Relaxed crystal structures

Mn3Ga (I4/mmm), relaxed in r2SCAN:
{"group": "I4/mmm", "cell": {"a": 3.817, "c": 7.311}, "sites": [["Mn", "4d", 0, 0.5, 0.25], ["Mn", "2b", 0, 0, 0.5], ["Ga", "2a", 0, 0, 0]]}
